Relaxed crystal structures

FeVO4 (Cmcm), relaxed in PBE:
{"group": "Cmcm", "cell": {"a": 5.622, "b": 8.338, "c": 6.302}, "sites": [["Fe", "4a", 0, 0, 0], ["V", "4c", 0, 0.3535, 0.25], ["O", "8f", 0, 0.2318, 0.0379], ["O", "8g", 0.2363, 0.9729, 0.25]]}

VO(AsO4) (P4/n), relaxed in PBE:
{"group": "P4/n", "origin": 2, "cell": {"a": 6.42, "c": 5.011}, "sites": [["V", "2c", 0.25, 0.25, 0.6085], ["As", "2b", 0.25, 0.75, 0.5], ["O", "2c", 0.25, 0.25, 0.2948], ["O", "8g", 0.2748, 0.5371, 0.7028]]}

BeMnVO7 (P21), relaxed in PBE:
{"group": "P2_1", "cell": {"a": 5.337, "b": 14.421, "c": 5.34, "beta": 120.06}, "sites": [["Be", "2a", 0.3589, 0.029, 0.6931], ["V", "2a", 0.6931, 0.9631, 0.3596], ["Mn", "2a", 0.5194, 0.2426, 0.6856], ["O", "2a", 0.5778, -0.001, 0.584], ["O", "2a", 0.4643, -0.0041, 1.0178], ["O", "2a", 0.0321, -0.0014, 0.4709], ["O", "2a", 0.3626, 0.1484, 0.7028], ["O", "2a", 0.2988, 0.3331, 0.6334], ["O", "2a", 0.8151, 0.257, 0.9761], ["O", "2a", 0.5811, 0.2362, 0.4267]]}

Mn2O7 (Cmm2), no spin, relaxed in PBE:
{"group": "Cmm2", "cell": {"a": 13.549, "b": 6.189, "c": 4.927}, "sites": [["Mn", "4d", 0.116, 0, 0.336], ["O", "2a", 0, 0, 0.4964], ["O", "4d", 0.1963, 0, 0.5673], ["O", "8f", 0.1246, 0.2091, 0.154]]}

LiVO(O2)2 (Imm2), relaxed in PBE:
{"group": "Imm2", "cell": {"a": 6.049, "b": 4.154, "c": 9.815}, "sites": [["V", "2a", 0, 0, 0], ["Li", "2a", 0, 0, 0.3658], ["O", "2a", 0, 0, 0.1643], ["O", "8e", 0.2479, 0.1783, 0.9217]]}

CrVBO7 (P21), relaxed in PBE:
{"group": "P2_1", "cell": {"a": 5.109, "b": 14.199, "c": 5.104, "beta": 120}, "sites": [["B", "2a", 0.3871, 0.033, 0.6803], ["V", "2a", 0.724, 0.9593, 0.3511], ["Cr", "2a", 0.5246, 0.2383, 0.6651], ["O", "2a", 0.6028, 0.0036, 0.5824], ["O", "2a", 0.4962, -0.003, 0.9892], ["O", "2a", 0.0917, -0.0109, 0.4767], ["O", "2a", 0.3573, 0.1341, 0.6731], ["O", "2a", 0.2969, 0.3366, 0.6441], ["O", "2a", 0.8461, 0.2484, 0.9582], ["O", "2a", 0.571, 0.2401, 0.3815]]}
